Relaxed structures: amorphous SiO2/HfO2 with an oxide layer of 75% La and 25% Ta

Each slab has the added oxide between SiO2 below and HfO2 above. Learned potentials melted, quenched and relaxed it. DFT then relaxed only its middle, for up to 12 steps.

A slab (Hf24La6O110Si24Ta2), relaxed in r2SCAN:
166
Lattice="10.5 0 0 0 10.5 0 0 0 30" pbc="T T F"
O 3.78 10.468 5.325
O 1.109 0.936 5.404
O 9.047 0.356 5.615
O 6.567 9.819 5.584
O 8.426 7.992 5.742
Si 2.573 0.771 6.085
Si 8.095 9.594 6.116
Si 10.237 1.318 6.239
O 10.096 2.97 6.249
O 6.473 6.124 6.241
Si 5.128 10.182 6.249
O 3.135 2.263 6.423
O 8.878 5.301 6.488
Si 7.968 6.648 6.598
O 5.051 3.951 6.769
O 5.435 1.147 6.931
O 4.681 8.892 7.135
Si 4.541 2.48 7.219
Si 9.962 4.317 7.211
Si 5.628 5.337 7.392
O 0.673 5.413 7.491
O 2.347 10.496 7.52
O 8.275 9.634 7.729
O 10.433 0.871 7.794
O 2.32 7.533 7.909
O 4.578 6.407 7.999
Si 3.906 7.888 8.148
O 7.896 7.128 8.167
Si 0.96 6.769 8.385
O 10.276 7.886 8.372
Si 1.273 0.52 8.625
O 6.603 4.826 8.59
O 9.624 3.639 8.658
Si 8.754 8.41 8.681
O 4.354 2.448 8.826
O 1.769 1.921 9.238
O 4.229 8.608 9.539
O 1.127 9.854 9.707
O 1.259 6.213 9.871
La 5.292 0.029 10.013
Si 3.111 2.472 9.995
Si 9.419 3.469 10.244
Si 6.707 4.948 10.184
O 8.456 8.825 10.232
O 2.664 3.957 10.457
O 7.98 4.09 10.648
O 9.442 1.92 10.735
O 6.643 6.472 10.828
O 3.672 1.328 10.952
O 0.068 4.226 11.034
O 5.344 4.523 11.022
Si 1.5 5.009 10.955
Si 1.238 9.605 11.299
O 0.078 8.531 11.716
Si 5.396 5.98 11.815
Si 8.958 8.888 11.83
O 2.611 8.999 11.793
O 4.104 6.897 11.91
O 6.096 0.319 12.006
O 0.905 0.531 11.979
Si 9.935 1.205 12.11
O 1.688 5.621 12.395
O 8.906 10.455 12.357
Si 3.377 8.019 12.843
O 8.422 7.961 12.997
O 10.072 2.272 13.311
O 5.927 5.737 13.314
Hf 4.936 0.425 13.535
O 4.507 8.977 13.511
O 3.722 1.989 13.725
La 0.215 6.685 13.765
O 2.501 7.57 14.112
Si 10.457 2.037 14.892
Ta 6.365 6.045 15.092
O 5.984 0.313 15.225
Si 3.076 1.767 15.191
O 1.538 2.386 15.307
O 10.276 8.467 15.261
La 8.227 9.56 15.286
O 3.116 0.165 15.396
O 9.893 0.66 15.36
O 8.087 5.296 15.381
O 6.167 7.797 15.538
O 9.759 3.329 15.645
O 7.13 2.864 15.986
O 0.355 5.997 15.983
La 3.763 8.618 16.035
O 5.169 5.139 16.064
O 4.165 2.416 16.24
Si 8.316 3.881 16.195
Hf 6.082 1.422 16.986
Hf 0.116 7.66 16.994
O 7.842 0.451 17.334
O 2.774 5.558 17.284
O 8.502 7.9 17.338
La 0.825 4.259 17.416
O 1.996 8.037 17.536
Hf 4.134 4.062 17.564
O 8.601 4.25 17.748
O 2.595 2.98 18.292
O 5.69 3 18.415
O 4.429 8.397 18.452
O 5.438 0.449 18.657
O 10.134 6.368 18.724
O 10.111 9.223 18.811
O 10.016 2.167 18.886
O 4.693 5.564 18.875
Hf 3.098 6.878 18.9
Hf 8.943 0.459 19.047
Ta 8.516 7.694 19.216
Hf 8.542 3.492 19.594
O 7.326 6.365 19.639
O 1.967 5.079 19.749
O 7.4 9.201 19.693
O 7.619 1.689 19.945
Hf 5.343 9.377 19.952
O 2.039 0.251 20.178
Hf 5.681 2.213 20.345
La 1.822 2.437 20.4
O 1.795 7.61 20.362
Hf 5.7 5.563 20.547
Hf 0.498 5.995 20.547
Hf 0.775 9.394 20.547
O 6.955 3.958 20.7
O 9.911 4.192 20.849
O 4.683 7.425 20.87
O 9.63 7.614 20.934
O 9.777 0.265 20.95
O 4.684 0.535 21.015
O 4.421 3.805 20.957
O 0.51 2.24 22.613
O 5.763 2.24 22.619
O 0.513 5.736 22.611
O 5.762 5.742 22.619
O 0.512 9.237 22.613
O 5.765 9.237 22.617
O 3.237 2.243 22.815
O 8.483 2.241 22.806
O 3.235 5.744 22.813
O 8.485 5.744 22.806
O 3.235 9.245 22.815
O 8.487 9.241 22.807
Hf 4.351 0.493 23.106
Hf 9.6 0.493 23.095
Hf 4.351 3.994 23.104
Hf 9.6 3.992 23.093
Hf 4.349 7.495 23.105
Hf 9.601 7.492 23.094
Hf 1.764 2.241 24.199
Hf 7.017 2.24 24.201
Hf 1.763 5.74 24.199
Hf 7.019 5.742 24.2
Hf 1.762 9.241 24.2
Hf 7.019 9.238 24.201
O 0.471 0.491 24.568
O 2.911 0.493 24.63
O 5.725 0.491 24.575
O 8.166 0.491 24.622
O 0.47 3.992 24.567
O 2.912 3.992 24.627
O 5.724 3.994 24.576
O 8.164 3.992 24.619
O 0.47 7.492 24.568
O 2.909 7.492 24.628
O 5.723 7.496 24.575
O 8.166 7.49 24.624

A slab (Hf24La6O110Si24Ta2), relaxed in r2SCAN:
166
Lattice="10.5 0 0 0 10.5 0 0 0 30" pbc="T T F"
O 0.8 4.905 5.42
O 2.121 7.28 5.404
O 3.674 9.359 5.709
O 4.831 1.484 5.814
O 0.813 2.128 5.766
O 10.127 7.461 5.775
O 3.021 3.514 5.881
Si 0.868 6.426 5.988
O 6.137 9.443 6.045
Si 1.425 3.586 6.169
O 0.05 10.174 6.178
Si 4.831 10.38 6.288
Si 3.241 7.932 6.376
Si 4.372 2.923 6.569
O 5.405 4.219 6.554
O 4.287 6.705 6.561
Si 9.913 8.779 6.729
O 6.742 6.724 6.797
Si 0.687 0.964 6.915
Si 6.857 8.357 7.041
O 8.355 8.876 6.959
Si 5.452 5.758 7.167
O 1.055 6.288 7.606
O 2.126 0.716 7.658
O 1.073 3.748 7.744
O 2.691 8.242 7.893
O 4.603 10.493 7.88
O 10.264 1.556 8.139
O 4.023 2.496 8.113
O 0.096 8.623 8.191
Si 3.498 0.993 8.51
Si 1.317 7.613 8.496
O 6.269 8.581 8.527
O 5.309 5.519 8.774
Si 0.381 2.865 8.898
O 9.534 3.7 9.338
O 1.318 7.248 10.048
O 3.409 0.736 10.089
Si 5.892 8.531 10.061
Si 4.644 5.997 10.154
O 4.547 7.617 10.212
O 1.201 2.687 10.306
O 3.18 5.383 10.361
O 7.378 2.769 10.677
Si 8.636 3.754 10.667
O 5.674 9.972 10.702
O 7.074 7.698 10.823
O 8.24 5.306 10.934
Si 1.934 6.165 11.062
Si 4.471 0.433 11.304
O 5.618 5.566 11.396
O 0.903 5.019 11.498
Si 7.106 6.251 11.547
O 5.187 1.828 11.717
Si 0.77 3.424 11.726
O 9.638 3.209 11.878
Si 6.711 2.241 12.104
O 2.423 6.982 12.341
O 3.897 10.188 12.583
O 7.562 1.066 12.785
O 1.34 2.893 13.129
O 6.697 3.516 13.088
O 7.236 6.56 13.131
O 9.454 8.13 13.243
O 0.368 10.347 13.439
La 9.486 1.561 13.91
Si 2.446 6.84 13.964
Si 8.229 7.465 14.076
Si 0.091 8.949 14.112
La 5.041 9.136 14.15
La 5.34 4.691 14.31
O 2.11 5.314 14.388
O 3.954 7.129 14.425
O 1.356 7.951 14.532
O 7.303 8.582 14.79
O 3.631 3.04 14.895
O 9.008 6.354 14.955
Ta 1.798 3.483 15.089
O 10.298 4.02 15.143
O 9.89 9.213 15.595
O 1.178 1.764 15.845
Si 9.765 5.32 15.912
O 6.244 6.139 15.896
O 8.363 1.324 16.039
O 6.208 3.153 16.028
O 5.259 10.361 16.136
La 4.457 1.868 16.74
O 0.365 6.175 16.819
O 2.036 4.093 16.908
O 8.614 4.764 16.939
La 7.452 9.794 16.946
Hf 7.801 2.827 17.181
Hf 0.01 8.22 17.247
O 8.434 7.556 17.323
Ta 7.116 6.168 17.453
O 1.555 9.539 17.549
Hf 0.721 0.947 17.655
O 9.72 2.283 18.214
O 9.618 9.926 18.165
O 6.584 4.439 18.344
O 2.594 1.611 18.433
O 5.954 7.269 18.426
O 6.676 1.713 18.475
Hf 1.53 5.233 18.468
O 2.669 6.957 18.827
O 10.308 7.618 19.218
O 10.276 4.628 19.363
O 3.102 4.389 19.495
La 2.976 9.537 19.51
O 6.548 9.634 19.485
O 0.67 0.748 19.814
O 7.845 6.059 20.138
O 4.418 0.787 20.222
Hf 9.954 2.448 20.215
Hf 3.128 2.473 20.25
Hf 9.921 9.641 20.189
Hf 6.507 0.899 20.288
Hf 6.55 4.448 20.299
Hf 6.477 7.726 20.318
O 8.603 0.755 20.511
Hf 3.297 6.306 20.598
Hf 9.912 6.266 20.564
O 5.263 5.885 20.668
O 1.354 5.895 20.844
O 1.293 3.024 20.926
O 5.005 3.194 20.865
O 8.199 3.369 20.88
O 4.547 8.294 20.862
O 1.222 8.907 20.937
O 8.388 8.45 20.952
O 3.039 1.956 22.504
O 6.536 1.957 22.506
O 10.038 1.952 22.508
O 3.038 7.204 22.52
O 6.537 7.205 22.52
O 10.037 7.201 22.519
O 3.038 4.482 22.705
O 6.543 4.482 22.71
O 10.04 4.48 22.706
O 3.039 9.73 22.708
O 6.541 9.73 22.71
O 10.039 9.725 22.712
Hf 1.289 3.367 22.99
Hf 4.789 3.37 22.99
Hf 8.291 3.368 22.994
Hf 1.29 8.615 23.004
Hf 4.789 8.617 23.004
Hf 8.288 8.615 23.006
Hf 3.04 0.706 24.09
Hf 6.54 0.706 24.091
Hf 10.04 0.701 24.092
Hf 3.039 5.949 24.099
Hf 10.041 5.948 24.099
Hf 6.541 5.951 24.101
O 1.292 1.996 24.461
O 4.785 1.998 24.461
O 8.285 1.994 24.463
O 1.289 4.802 24.521
O 4.789 4.803 24.519
O 8.295 4.801 24.524
O 1.289 7.243 24.475
O 4.788 7.243 24.475
O 8.284 7.242 24.477
O 1.29 10.057 24.522
O 4.79 10.059 24.52
O 8.29 10.056 24.525

A slab (Hf24La6O110Si24Ta2), relaxed in r2SCAN:
166
Lattice="10.5 0 0 0 10.5 0 0 0 30" pbc="T T F"
O 8.537 1.519 5.476
O 7.627 9.33 5.512
O 7.318 6.586 5.578
O 9.685 7.836 5.708
O 0.241 3.421 5.819
O 8.149 4.062 5.751
O 1.026 5.926 5.982
Si 9.214 2.897 6.135
O 5.529 4.662 6.123
Si 8.112 7.9 6.143
Si 7.677 0.293 6.207
Si 7.079 5.138 6.313
O 2.837 4.144 6.37
O 6.146 0.677 6.64
Si 1.261 4.443 6.62
Si 0.442 7.311 6.561
O 1.574 8.473 6.827
Si 4.309 4.074 7.049
O 4.557 2.524 7.361
O 8.451 0.153 7.625
O 9.367 2.627 7.733
O 7.882 7.853 7.763
O 7.405 5.312 7.904
Si 5.653 1.527 7.96
O 10.353 6.924 8.012
O 3.285 7.091 8.125
O 0.984 4.418 8.24
Si 2.449 8.462 8.21
Si 8.473 1.536 8.493
O 4.376 4.827 8.483
O 7.002 2.208 8.563
O 3.362 9.729 8.558
Si 7.291 6.694 8.753
O 5.745 7.101 8.901
Si 4.351 6.326 9.059
O 5.214 0.704 9.254
Si 9.696 7.496 9.49
O 1.719 8.276 9.668
O 9.607 9.104 9.653
Si 1.197 4.335 9.828
O 8.306 6.729 9.95
Si 4.065 10.281 9.886
O 9.01 1.118 9.951
O 2.236 3.174 10.255
O 1.968 5.689 10.286
O 2.99 0.727 10.603
O 10.268 4.162 10.608
O 4.367 6.22 10.686
Si 8.932 10.159 10.697
Si 1.511 7.148 10.805
O 10.43 7.029 10.877
O 4.546 9.187 10.917
O 7.504 9.672 11.171
Si 2.556 2.04 11.353
O 5.167 3.799 11.674
Si 4.876 5.349 11.912
O 1.208 1.705 12.136
O 9.783 10.44 12.094
Si 9.867 4.108 12.188
O 2.106 7.541 12.25
O 9.301 2.569 12.537
O 3.487 2.399 12.624
O 6.184 6.029 12.643
La 5.898 9.362 12.648
O 8.697 5.109 12.702
Si 10.339 1.286 12.766
Si 5.147 2.758 13.016
O 3.655 5.469 13.024
O 5.853 1.285 13.087
O 0.694 4.356 13.053
Si 2.982 6.939 13.44
O 6.748 3.585 13.5
Si 7.284 5.122 13.496
O 4.187 7.864 13.938
O 10.435 1.237 14.389
La 7.835 1.721 14.546
O 4.552 3.183 14.557
La 2.118 3.855 14.577
O 7.54 9.781 14.584
O 2.183 6.348 14.736
O 7.308 5.74 14.997
La 4.994 6.497 15.762
O 0.471 8.6 15.776
O 6.015 0.751 16.249
O 0.207 5.053 16.199
O 6.977 3.261 16.281
La 0.637 0.175 16.422
Hf 5.08 2.535 16.385
Hf 1.063 6.907 16.397
O 5.699 8.473 16.448
Ta 7.111 9.649 16.378
O 8.718 0.684 16.719
O 3.988 4.464 16.769
O 3.196 1.586 16.878
O 8.351 8.076 16.966
La 8.573 4.784 17.055
O 2.872 7.387 17.11
O 0.011 2.143 18.286
O 10.444 6.96 18.307
O 2.161 9.89 18.403
O 5.066 2.675 18.503
O 5.03 6.461 18.486
O 7.437 9.842 18.473
O 9.967 9.752 18.648
Hf 8.76 1.148 18.743
Hf 3.895 4.595 18.727
O 4.65 9.861 18.714
Hf 3.426 1.087 18.814
Hf 3.474 8.145 18.828
Ta 8.753 8.124 18.778
O 7.905 6.218 18.945
O 7.891 3.038 18.958
O 2.592 3.155 19.241
O 2.526 5.889 19.326
Hf 0.81 2.701 20.036
Hf 6.301 2.672 20.111
Hf 0.801 6.424 20.104
Hf 6.249 6.507 20.075
Hf 0.908 9.837 20.092
Hf 6.119 9.871 20.093
O 2.043 1.009 20.332
O 7.365 0.972 20.327
O 2.066 8.158 20.282
O 7.398 8.22 20.267
O 5.284 4.59 20.412
O 10.481 4.573 20.486
O 4.845 1.135 20.558
O 10.017 1.075 20.577
O 4.873 8.048 20.552
O 10.018 8.053 20.585
O 0.804 2.825 22.237
O 6.052 2.83 22.216
O 0.803 6.33 22.239
O 6.05 6.334 22.218
O 0.804 9.832 22.238
O 6.049 9.841 22.214
O 3.523 2.832 22.42
O 8.777 2.827 22.424
O 3.52 6.334 22.416
O 8.777 6.33 22.427
O 3.52 9.833 22.418
O 8.777 9.829 22.422
Hf 4.64 1.083 22.699
Hf 9.895 1.079 22.719
Hf 4.638 4.583 22.7
Hf 9.892 4.578 22.721
Hf 4.637 8.085 22.697
Hf 9.893 8.081 22.721
Hf 2.059 2.829 23.819
Hf 7.3 2.828 23.805
Hf 2.059 6.331 23.819
Hf 7.3 6.331 23.806
Hf 2.059 9.831 23.819
Hf 7.3 9.832 23.803
O 0.764 1.083 24.196
O 3.208 1.08 24.236
O 6.008 1.087 24.175
O 8.45 1.077 24.238
O 0.762 4.58 24.195
O 3.206 4.582 24.234
O 6.007 4.585 24.173
O 8.446 4.578 24.237
O 0.763 8.082 24.196
O 3.207 8.081 24.235
O 6.007 8.09 24.168
O 8.447 8.082 24.239

A slab (Hf24La6O110Si24Ta2), relaxed in r2SCAN:
166
Lattice="10.5 0 0 0 10.5 0 0 0 30" pbc="T T F"
O 0.289 7.352 5.46
O 8.168 8.371 5.459
O 7.539 0.433 5.619
O 5.524 9.154 5.59
O 8.546 5.795 5.668
O 2.95 8.216 5.665
O 7.878 3.098 5.995
Si 9.219 7.242 5.993
Si 7.068 9.426 6.061
O 3.415 0.221 6.321
Si 4.06 9.236 6.32
O 9.895 1.526 6.388
O 10.325 4.081 6.366
Si 1.636 7.568 6.387
Si 8.265 1.59 6.496
O 1.94 2.366 6.514
Si 8.732 4.411 6.487
Si 0.412 2.685 6.93
O 2.099 6.208 7.16
Si 2.875 1.327 7.365
O 9.375 7.399 7.611
O 1.203 8.597 7.577
O 7.112 9.356 7.693
O 4.313 8.902 7.871
O 4.19 2.051 8.011
O 8.316 4.594 8.031
O 7.849 1.303 8.075
O 9.588 9.929 8.324
Si 10.303 8.498 8.374
O 1.874 0.763 8.555
O 0.317 2.795 8.559
O 5.764 4.244 8.56
O 3.12 4.274 8.585
Si 2.657 5.803 8.634
Si 8.041 10.284 8.66
Si 4.426 3.384 8.913
O 3.954 6.67 9.09
Si 7.28 4.261 9.253
Si 4.09 8.274 9.361
Si 1.116 1.802 9.552
O 1.411 5.845 9.697
O 10.471 8.037 9.896
O 7.464 10.151 10.127
O 7.802 3.007 10.204
O 5.438 8.465 10.205
O 7.276 5.511 10.283
O 2.819 8.833 10.267
O 10.47 1.092 10.39
O 4.548 3.125 10.494
O 2.127 2.393 10.652
Si 0.473 6.713 10.675
Si 6.733 8.989 10.975
O 7.831 7.846 11.219
O 9.689 5.96 11.292
Si 8.09 6.262 11.442
Si 3.504 2.469 11.547
Si 7.948 2.359 11.707
Si 2.039 8.808 11.733
Si 10.315 0.643 11.92
O 1.424 7.264 11.889
O 8.692 0.882 12.009
O 0.729 9.793 11.994
O 4.059 1.061 12.084
O 6.439 2.197 12.239
O 6.286 9.592 12.399
O 8.836 3.332 12.664
O 3.204 3.313 12.889
O 7.507 5.94 12.926
O 4.508 6.241 12.869
O 3.061 9.049 12.917
O 0.35 1.619 13.134
Ta 5.746 0.701 13.221
Si 9.971 2.966 13.784
O 0.589 4.094 13.857
La 2.429 5.346 13.864
Ta 5.927 6.448 13.919
O 4.385 0.433 14.578
O 6.927 1.019 14.573
La 2.385 1.817 14.694
O 5.663 8.186 14.66
Hf 3.642 8.947 14.806
O 2.287 7.383 15.039
O 9.51 2.528 15.25
O 5.379 5.695 15.5
O 2.8 3.714 15.779
O 2.522 10.018 16.01
O 7.863 7.007 16.172
La 7.723 1.822 16.587
O 10.498 6.622 16.777
Hf 5.992 7.651 16.757
O 4.021 8.108 16.812
Hf 1.703 7.877 16.909
O 0.279 9.209 17.063
O 6.475 3.683 17.195
O 6.576 9.459 17.18
Si 9.019 7.041 17.27
La 4.125 4.575 17.573
La 3.881 10.304 18.103
La 0.438 4.427 18.238
O 2.114 6.245 18.276
O 8.842 3.167 18.38
O 5.949 6.34 18.362
O 8.768 8.264 18.377
O 1.696 0.854 18.547
O 8.814 5.854 18.475
O 5.962 1.059 18.562
O 8.95 0.474 18.686
O 2.503 3.435 18.882
Hf 7.223 4.445 18.875
O 2.203 8.752 18.873
Hf 0.289 9.917 18.88
Hf 7.203 9.82 19.093
O 5.235 8.926 19.438
O 5.254 3.853 19.502
Hf 1.922 7.138 20.124
Hf 1.926 2.026 20.156
Hf 9.075 2.009 20.153
O 0.224 3.161 20.196
Hf 5.656 7.186 20.247
Hf 9.03 7.154 20.223
Hf 5.665 2.083 20.266
O 0.15 8.402 20.254
O 3.813 1.1 20.532
O 7.446 3.176 20.471
O 7.432 8.396 20.52
O 0.318 5.915 20.552
O 3.793 6.396 20.623
O 0.267 0.667 20.697
O 7.283 0.659 20.72
O 7.301 5.87 20.651
O 2.057 1.896 22.338
O 5.554 1.893 22.337
O 9.057 1.891 22.337
O 2.05 7.145 22.332
O 5.556 7.142 22.334
O 9.059 7.142 22.334
O 2.055 4.618 22.528
O 5.557 4.617 22.528
O 9.056 4.613 22.524
O 2.057 9.87 22.529
O 5.556 9.866 22.526
O 9.056 9.866 22.526
Hf 0.307 0.486 22.82
Hf 3.807 0.487 22.821
Hf 7.307 0.484 22.819
Hf 0.305 5.736 22.817
Hf 3.806 5.734 22.816
Hf 7.308 5.733 22.817
Hf 5.556 3.149 23.92
Hf 9.056 3.149 23.919
Hf 2.056 3.151 23.921
Hf 2.055 8.399 23.917
Hf 5.556 8.399 23.916
Hf 9.056 8.398 23.917
O 0.306 1.858 24.292
O 3.807 1.859 24.293
O 7.306 1.857 24.288
O 0.304 4.3 24.346
O 3.805 4.301 24.346
O 7.308 4.3 24.347
O 0.306 7.107 24.29
O 3.802 7.109 24.284
O 7.308 7.107 24.287
O 0.305 9.55 24.346
O 3.807 9.549 24.346
O 7.305 9.548 24.346

A slab (Hf24La6O110Si24Ta2), relaxed in r2SCAN:
166
Lattice="10.5 0 0 0 10.5 0 0 0 30" pbc="T T F"
O 8.62 4.161 5.389
O 0.747 5.16 5.547
O 5.714 4.137 5.581
O 2.702 7.331 5.674
O 5.277 7.773 5.861
O 3.892 2.138 6.009
O 7.341 6.293 5.998
Si 7.195 4.681 6.059
Si 10.064 4.243 6.209
O 3.81 9.864 6.186
O 3.202 4.806 6.297
Si 2.022 5.938 6.264
Si 4.367 3.67 6.432
Si 3.845 8.242 6.429
O 0.061 2.708 6.558
O 7.486 8.92 6.647
Si 6.628 7.547 6.715
O 9.301 0.423 6.827
Si 3.911 0.792 6.967
Si 8.727 9.537 7.478
O 7.202 4.192 7.597
O 1.394 6.51 7.646
O 9.757 8.275 7.56
Si 9.943 1.676 7.682
O 9.688 4.899 7.66
O 2.667 0.768 7.978
O 5.21 1.019 7.963
O 4.679 3.568 8.021
O 3.847 7.892 8.033
O 6.277 7.185 8.282
Si 0.535 7.675 8.367
Si 8.517 4.153 8.517
O 8.979 2.593 8.634
O 1.433 8.998 8.611
O 0.371 0.977 8.813
Si 5.148 2.332 8.95
O 8.257 10.079 8.929
Si 1.675 0.043 9.015
Si 4.896 7.31 9.139
O 5.177 8.752 9.844
O 6.434 2.572 9.853
O 0.031 7.356 9.973
O 3.953 2.145 10.096
O 8.306 4.34 10.102
O 4.722 6.241 10.31
O 2.288 0.059 10.488
Si 8.513 10.439 10.497
Si 7.767 2.913 10.821
O 8.61 1.506 10.857
O 9.868 9.695 10.968
Si 3.436 0.956 11.149
Si 5.715 9.372 11.198
O 7.25 9.789 11.284
O 4.82 0.172 11.447
Si 10.287 8.184 11.422
Si 4.756 6.657 11.943
O 7.238 3.264 12.248
O 3.199 6.856 12.231
La 4.956 3.288 12.309
O 5.435 8.152 12.267
O 1.127 8.308 12.322
O 2.991 1.639 12.501
O 9.129 7.749 12.525
O 5.571 5.528 12.683
Si 2.337 7.768 13.259
O 3.133 4.297 13.47
O 0.07 4.979 13.654
O 3.257 9.014 13.801
Si 8.638 7.975 14.092
O 5.143 0.399 14.168
O 7.117 8.514 14.292
O 5.766 2.976 14.461
O 1.913 6.847 14.516
Ta 1.816 4.785 14.597
Ta 5.198 8.8 14.584
La 2.63 0.871 14.758
O 8.581 6.426 14.757
Si 9.612 5.134 14.945
O 4.835 7.024 14.934
O 1.211 2.916 15.043
O 9.588 8.882 15.017
La 6.366 5.152 15.062
Si 5.694 1.543 15.22
O 8.747 3.901 15.532
O 6.816 1.042 16.198
O 4.315 1.81 16.167
O 0.192 5.288 16.162
O 1.598 9.83 16.17
O 2.763 4.891 16.27
O 4.73 9.285 16.265
Hf 0.026 2.924 16.728
Hf 10.299 9.6 16.769
O 5.43 4.591 17.011
La 2.744 7.641 17.029
O 9.67 1.148 17.173
Hf 3.77 3.5 17.294
O 1.855 2.141 17.468
O 0.234 7.949 17.73
La 5.716 0.243 18.107
O 10.486 3.906 18.447
La 9.293 6.06 18.41
O 4.405 7.291 18.456
O 7.208 7.115 18.586
O 7.832 9.647 18.578
O 3.532 9.748 18.643
O 7.435 4.576 18.787
O 4.095 2.034 18.943
O 3.772 4.683 18.914
O 0.424 10.274 18.876
Hf 2.278 0.75 19.031
Hf 5.707 5.777 19.021
Hf 8.949 0.693 19.22
O 7.194 1.729 19.322
O 2.088 7.561 19.884
O 9.338 7.502 20.225
Hf 3.977 8.394 20.227
Hf 7.415 8.385 20.226
Hf 7.618 3.4 20.323
Hf 0.514 8.665 20.286
O 1.96 2.186 20.385
O 9.425 2.201 20.444
Hf 3.68 3.426 20.417
Hf 0.424 3.567 20.396
O 5.688 9.698 20.535
O 5.662 7.101 20.632
O 5.663 4.286 20.706
O 9.236 4.726 20.793
O 2.186 9.984 20.824
O 9.102 9.958 20.826
O 2.105 4.666 20.865
O 0.419 3.46 22.448
O 3.917 3.466 22.446
O 7.426 3.46 22.448
O 0.422 8.71 22.456
O 3.921 8.714 22.454
O 7.43 8.709 22.457
O 3.919 0.739 22.645
O 7.422 0.736 22.65
O 0.42 5.988 22.649
O 3.922 5.992 22.641
O 7.423 5.989 22.646
O 0.418 0.738 22.651
Hf 2.171 4.878 22.93
Hf 5.671 4.879 22.929
Hf 9.172 4.875 22.934
Hf 2.168 10.126 22.938
Hf 5.67 10.127 22.938
Hf 9.172 10.124 22.942
Hf 0.419 2.215 24.036
Hf 3.919 2.215 24.03
Hf 7.42 2.213 24.034
Hf 0.422 7.461 24.04
Hf 3.923 7.462 24.036
Hf 7.425 7.46 24.039
O 2.168 3.51 24.404
O 5.668 3.509 24.4
O 9.169 3.509 24.41
O 2.17 8.758 24.412
O 5.673 8.758 24.41
O 9.175 8.756 24.419
O 2.17 1.069 24.46
O 5.668 1.069 24.458
O 9.168 1.067 24.464
O 2.175 6.315 24.458
O 5.672 6.316 24.457
O 9.171 6.314 24.462
